Relaxed structures: P63mc BeO(10-10) on Fm-3m BaS(100)

5 cells of BeO(10-10) on 3 of BaS(100), with [0001] along [011]; the film is strained by +3.5% and +0.8% in the plane and −0.7% along its normal. The learned potential PET-MAD placed the film on the substrate, for up to three pairs of terminations. DFT then relaxed up to 6 Å on each side of the interface, with the rest of the substrate held and the rest of the film rigid, and the same atoms of each slab alone.

The interface (18 Ba, 70 Be, 70 O and 18 S atoms), relaxed in r2SCAN+rVV10:
176
Lattice="4.517 0 0 0 13.551 0 0 0 46.08" pbc="T T F"
S 0.002 0.002 6.626
Ba 2.262 2.259 6.62
S 0.002 4.519 6.626
Ba 2.262 6.776 6.62
S 0.002 9.036 6.626
Ba 2.262 11.293 6.62
Ba 0.004 0.004 9.76
S 2.26 2.264 9.752
Ba 0.004 4.521 9.76
S 2.26 6.781 9.752
Ba 0.004 9.038 9.76
S 2.26 11.298 9.752
S 0 0 12.968
Ba 2.259 2.259 12.968
S 0 4.517 12.968
Ba 2.259 6.776 12.968
S 0 9.034 12.968
Ba 2.259 11.293 12.968
Ba 0 0 16.163
S 2.259 2.259 16.163
Ba 0 4.517 16.163
S 2.259 6.776 16.163
Ba 0 9.034 16.163
S 2.259 11.293 16.163
Ba 2.252 2.253 19.338
S 4.516 4.515 19.33
S 4.513 9.031 19.349
S 4.516 13.547 19.335
Ba 2.251 6.793 19.377
Ba 2.251 11.27 19.383
Ba 4.474 0.025 22.5
Ba 4.473 4.486 22.487
S 2.262 2.252 22.559
S 2.268 6.799 22.61
Ba 4.486 9.023 22.595
S 2.269 11.253 22.614
Be 1.922 2.215 24.854
Be 1.935 7.568 24.924
Be 1.935 10.408 24.944
O 0.344 2.209 24.976
O 0.382 4.923 25.012
O 0.36 7.646 24.982
O 0.362 10.331 24.986
O 0.382 13.052 25.012
Be 1.907 4.941 25.225
Be 1.91 13.03 25.213
O 2.595 8.989 25.533
O 2.593 0.852 25.609
O 2.591 3.57 25.617
Be 4.303 6.307 25.643
Be 4.304 11.671 25.646
Be 4.306 0.883 25.664
Be 4.304 3.536 25.659
O 2.597 6.275 25.689
Be 4.313 8.986 25.67
O 2.599 11.7 25.694
Be 2.021 0.872 27.234
O 0.336 3.561 27.248
Be 2.02 3.551 27.238
O 0.335 8.988 27.247
Be 2.019 8.985 27.187
O 0.336 0.859 27.252
O 0.336 6.28 27.251
Be 2.021 6.298 27.261
O 0.339 11.693 27.254
Be 2.023 11.677 27.263
O 2.593 2.212 27.976
Be 4.299 2.211 27.994
O 2.59 4.919 27.981
Be 4.299 4.923 27.988
O 2.593 7.644 27.975
Be 4.299 7.635 27.989
O 2.592 10.327 27.977
Be 4.298 10.339 27.99
Be 4.297 13.048 27.99
O 2.588 13.057 27.981
O 0.332 2.21 29.539
Be 2.03 2.213 29.535
O 0.332 4.92 29.539
Be 2.03 4.923 29.535
O 0.332 7.63 29.539
Be 2.03 7.633 29.535
O 0.332 10.341 29.539
Be 2.03 10.343 29.535
O 0.332 13.051 29.539
Be 2.03 13.054 29.535
O 2.59 0.856 30.301
Be 4.289 0.857 30.304
O 2.59 3.566 30.301
Be 4.289 3.567 30.304
O 2.59 6.276 30.301
Be 4.289 6.278 30.304
O 2.59 8.986 30.301
Be 4.289 8.988 30.304
O 2.59 11.696 30.301
Be 4.289 11.698 30.304
Be 2.03 0.858 31.848
Be 2.03 3.568 31.848
Be 2.03 6.278 31.848
Be 2.03 8.988 31.848
Be 2.03 11.698 31.848
O 0.332 0.855 31.852
O 0.332 3.565 31.852
O 0.332 6.275 31.852
O 0.332 8.986 31.852
O 0.332 11.696 31.852
O 2.59 2.211 32.614
Be 4.289 2.212 32.617
O 2.59 4.921 32.614
Be 4.289 4.922 32.617
O 2.59 7.631 32.614
Be 4.289 7.633 32.617
O 2.59 10.341 32.614
Be 4.289 10.343 32.617
O 2.59 13.051 32.614
Be 4.289 13.053 32.617
O 0.332 2.21 34.165
Be 2.03 2.213 34.161
O 0.332 4.92 34.165
Be 2.03 4.923 34.161
O 0.332 7.63 34.165
Be 2.03 7.633 34.161
O 0.332 10.341 34.165
Be 2.03 10.343 34.161
O 0.332 13.051 34.165
Be 2.03 13.054 34.161
O 2.59 0.856 34.927
Be 4.289 0.857 34.93
O 2.59 3.566 34.927
Be 4.289 3.567 34.93
O 2.59 6.276 34.927
Be 4.289 6.278 34.93
O 2.59 8.986 34.927
Be 4.289 8.988 34.93
O 2.59 11.696 34.927
Be 4.289 11.698 34.93
O 0.336 0.857 36.484
Be 2.046 0.857 36.482
O 0.336 3.567 36.484
Be 2.046 3.567 36.482
O 0.336 6.277 36.484
Be 2.046 6.277 36.482
O 0.336 8.987 36.484
Be 2.046 8.988 36.482
O 0.336 11.697 36.484
Be 2.046 11.698 36.482
O 2.601 2.212 37.218
Be 4.274 2.212 37.196
O 2.601 4.922 37.218
Be 4.274 4.923 37.196
O 2.601 7.632 37.218
Be 4.274 7.633 37.196
O 2.601 10.342 37.218
Be 4.274 10.343 37.196
O 2.601 13.053 37.218
Be 4.274 13.053 37.196
O 0.339 2.212 38.829
O 0.339 4.923 38.829
O 0.339 7.633 38.829
O 0.339 10.343 38.829
O 0.339 13.053 38.829
Be 2.056 2.212 38.873
Be 2.056 4.922 38.873
Be 2.056 7.633 38.873
Be 2.056 10.343 38.873
Be 2.056 13.053 38.873
Be 4.139 0.858 39.272
Be 4.139 3.568 39.272
Be 4.139 6.278 39.272
Be 4.139 8.989 39.272
Be 4.139 11.699 39.272
O 2.639 0.857 39.476
O 2.639 3.567 39.476
O 2.639 6.277 39.476
O 2.639 8.987 39.476
O 2.639 11.698 39.476

The strained slab of P63mc BeO(10-10) alone (70 Be and 70 O atoms), relaxed in r2SCAN+rVV10:
140
Lattice="4.517 0 0 0 13.551 0 0 0 28" pbc="T T F"
O 0.376 2.209 6.751
O 0.376 4.92 6.751
O 0.377 7.63 6.751
O 0.376 10.34 6.751
O 0.376 13.05 6.751
Be 1.874 2.209 6.944
Be 1.874 4.92 6.944
Be 1.874 7.63 6.944
Be 1.874 10.34 6.944
Be 1.874 13.05 6.944
Be 4.309 0.854 7.346
Be 4.31 3.564 7.346
Be 4.31 6.275 7.346
Be 4.31 8.985 7.346
Be 4.309 11.695 7.346
O 2.588 0.854 7.394
O 2.588 3.564 7.394
O 2.588 6.275 7.394
O 2.588 8.985 7.394
O 2.588 11.695 7.394
O 0.338 0.854 9.014
Be 2.011 0.854 9.029
O 0.338 3.564 9.014
Be 2.011 3.564 9.029
O 0.338 6.274 9.015
Be 2.011 6.275 9.029
O 0.338 8.984 9.014
Be 2.011 8.985 9.029
O 0.338 11.695 9.014
Be 2.011 11.695 9.029
O 2.588 2.209 9.745
Be 4.304 2.209 9.746
O 2.588 4.92 9.745
Be 4.304 4.919 9.746
O 2.589 7.63 9.745
Be 4.304 7.629 9.746
O 2.588 10.34 9.745
Be 4.304 10.339 9.746
O 2.588 13.05 9.745
Be 4.303 13.05 9.746
O 0.33 2.208 11.306
Be 2.029 2.21 11.302
O 0.33 4.918 11.306
Be 2.029 4.92 11.302
O 0.33 7.628 11.306
Be 2.029 7.631 11.302
O 0.33 10.338 11.306
Be 2.029 10.341 11.302
O 0.33 13.048 11.306
Be 2.029 13.051 11.302
O 2.588 0.853 12.068
Be 4.287 0.855 12.071
O 2.588 3.563 12.068
Be 4.287 3.565 12.071
O 2.588 6.273 12.068
Be 4.287 6.275 12.071
O 2.588 8.984 12.068
Be 4.287 8.985 12.071
O 2.588 11.694 12.068
Be 4.287 11.695 12.071
O 0.33 0.852 13.619
Be 2.029 0.855 13.615
O 0.33 3.563 13.619
Be 2.029 3.565 13.615
O 0.33 6.273 13.619
Be 2.029 6.276 13.615
O 0.33 8.983 13.619
Be 2.029 8.986 13.615
O 0.33 11.693 13.619
Be 2.029 11.696 13.615
O 2.588 2.208 14.381
Be 4.287 2.21 14.384
O 2.588 4.918 14.381
Be 4.287 4.92 14.384
O 2.588 7.629 14.381
Be 4.287 7.63 14.384
O 2.588 10.339 14.381
Be 4.287 10.34 14.384
O 2.588 13.049 14.381
Be 4.287 13.05 14.384
O 0.33 2.208 15.932
Be 2.029 2.21 15.928
O 0.33 4.918 15.932
Be 2.029 4.92 15.928
O 0.33 7.628 15.932
Be 2.029 7.631 15.928
O 0.33 10.338 15.932
Be 2.029 10.341 15.928
O 0.33 13.048 15.932
Be 2.029 13.051 15.928
O 2.588 0.853 16.694
Be 4.287 0.855 16.697
O 2.588 3.563 16.694
Be 4.287 3.565 16.697
O 2.588 6.273 16.694
Be 4.287 6.275 16.697
O 2.588 8.984 16.694
Be 4.287 8.985 16.697
O 2.588 11.694 16.694
Be 4.287 11.695 16.697
Be 2.045 0.854 18.249
Be 2.045 3.565 18.249
Be 2.045 6.275 18.249
Be 2.045 8.985 18.249
Be 2.045 11.695 18.249
O 0.334 0.854 18.251
O 0.334 3.564 18.251
O 0.334 6.275 18.251
O 0.334 8.985 18.251
O 0.334 11.695 18.251
O 2.6 2.209 18.985
Be 4.272 2.21 18.963
O 2.6 4.92 18.985
Be 4.272 4.92 18.963
O 2.6 7.63 18.985
Be 4.272 7.63 18.963
O 2.6 10.34 18.985
Be 4.272 10.34 18.963
O 2.6 13.05 18.985
Be 4.272 13.051 18.963
O 0.337 2.21 20.596
Be 2.054 2.21 20.64
O 0.337 4.92 20.596
Be 2.054 4.92 20.64
O 0.337 7.63 20.596
Be 2.054 7.63 20.64
O 0.337 10.341 20.596
Be 2.054 10.34 20.64
O 0.337 13.051 20.596
Be 2.054 13.05 20.64
Be 4.137 0.856 21.039
Be 4.137 3.566 21.039
Be 4.137 6.276 21.039
Be 4.137 8.986 21.039
Be 4.137 11.696 21.039
O 2.637 0.854 21.243
O 2.637 3.564 21.243
O 2.637 6.275 21.243
O 2.637 8.985 21.243
O 2.637 11.695 21.243
